Relaxed point defects in YHf2Ta6N10 (Pm)

Each is one defect in a periodic cell, named by the atoms that it adds and removes. Nearby atoms may have rearranged, and its site needn't be the most stable one. Unless it was free, the lattice is the bulk crystal's, which may come from another functional.

One interstitial He atom (HeHf8N40Ta24Y4), relaxed in r2SCAN with the lattice free:
77
Lattice="-5.2796 0 13.8701 10.5365 6.1439 -13.8606 -21.073 0 27.7211" pbc="T T T"
N 3.475 3.072 -4.254
Ta 4.352 4.608 -2.87
N -0.905 1.539 1.553
N -0.88 4.608 1.568
N 1.643 3.071 1.674
Ta -1.814 0.001 2.775
Ta -1.811 3.072 2.776
Ta 0.876 4.608 2.798
N -0.894 1.537 4.294
N -0.892 4.608 4.297
Ta -1.763 3.072 5.661
Ta 0.861 4.608 5.68
N -3.529 0.001 7.023
N -3.529 3.072 7.024
N -0.883 4.608 7.028
Hf -5.281 0.001 8.407
Hf -2.651 1.536 8.357
Hf -5.281 3.072 8.408
Hf -2.65 4.608 8.357
N -7.062 0 9.607
N -4.391 1.536 9.644
N -7.061 3.073 9.605
N -4.392 4.608 9.643
N -7.061 6.143 9.605
Ta -6.181 1.536 10.994
Ta -6.181 4.608 10.997
Ta -3.511 3.071 11.066
N -6.997 0 12.159
N -6.989 3.067 12.153
N -4.444 1.533 12.255
N -4.442 4.608 12.254
He -7.961 4.608 13.847
Y -5.356 0.002 13.89
Y -5.314 3.071 13.894
N -11.442 1.533 15.414
N -11.445 4.608 15.415
N -8.893 0.001 15.534
N -8.909 3.068 15.543
Ta -12.348 -0.001 16.637
Ta -12.351 3.071 16.636
Ta -9.664 1.532 16.654
Ta -9.663 4.608 16.651
N -8.784 0.001 18.206
N -11.431 1.535 18.154
N -8.783 3.073 18.208
N -11.431 4.608 18.155
N -8.783 6.143 18.208
Ta -12.299 0 19.522
Ta -9.675 1.536 19.539
Ta -12.299 3.072 19.521
Ta -9.675 4.608 19.539
N -14.065 0 20.885
N -11.42 1.536 20.887
N -14.065 3.071 20.884
N -11.419 4.608 20.887
Hf -13.188 1.536 22.218
Hf -13.188 4.608 22.216
Hf -15.817 0 22.269
Hf -15.817 3.071 22.268
N -14.928 1.536 23.505
N -14.928 4.608 23.5
Ta -14.047 0.001 24.926
Ta -16.717 1.536 24.855
Ta -14.048 3.073 24.926
Ta -14.048 6.143 24.926
N -17.525 0.005 26.014
N -17.534 3.072 26.019
N -14.98 1.539 26.115
N -14.999 4.608 26.1
Y -15.85 0.001 27.755
Y -15.892 3.07 27.75
N -19.446 0.004 29.403
Ta -20.2 1.54 30.514
N -19.321 3.071 32.066
Ta -22.836 0 33.382
Ta -20.212 1.535 33.4
N -21.957 1.536 34.748
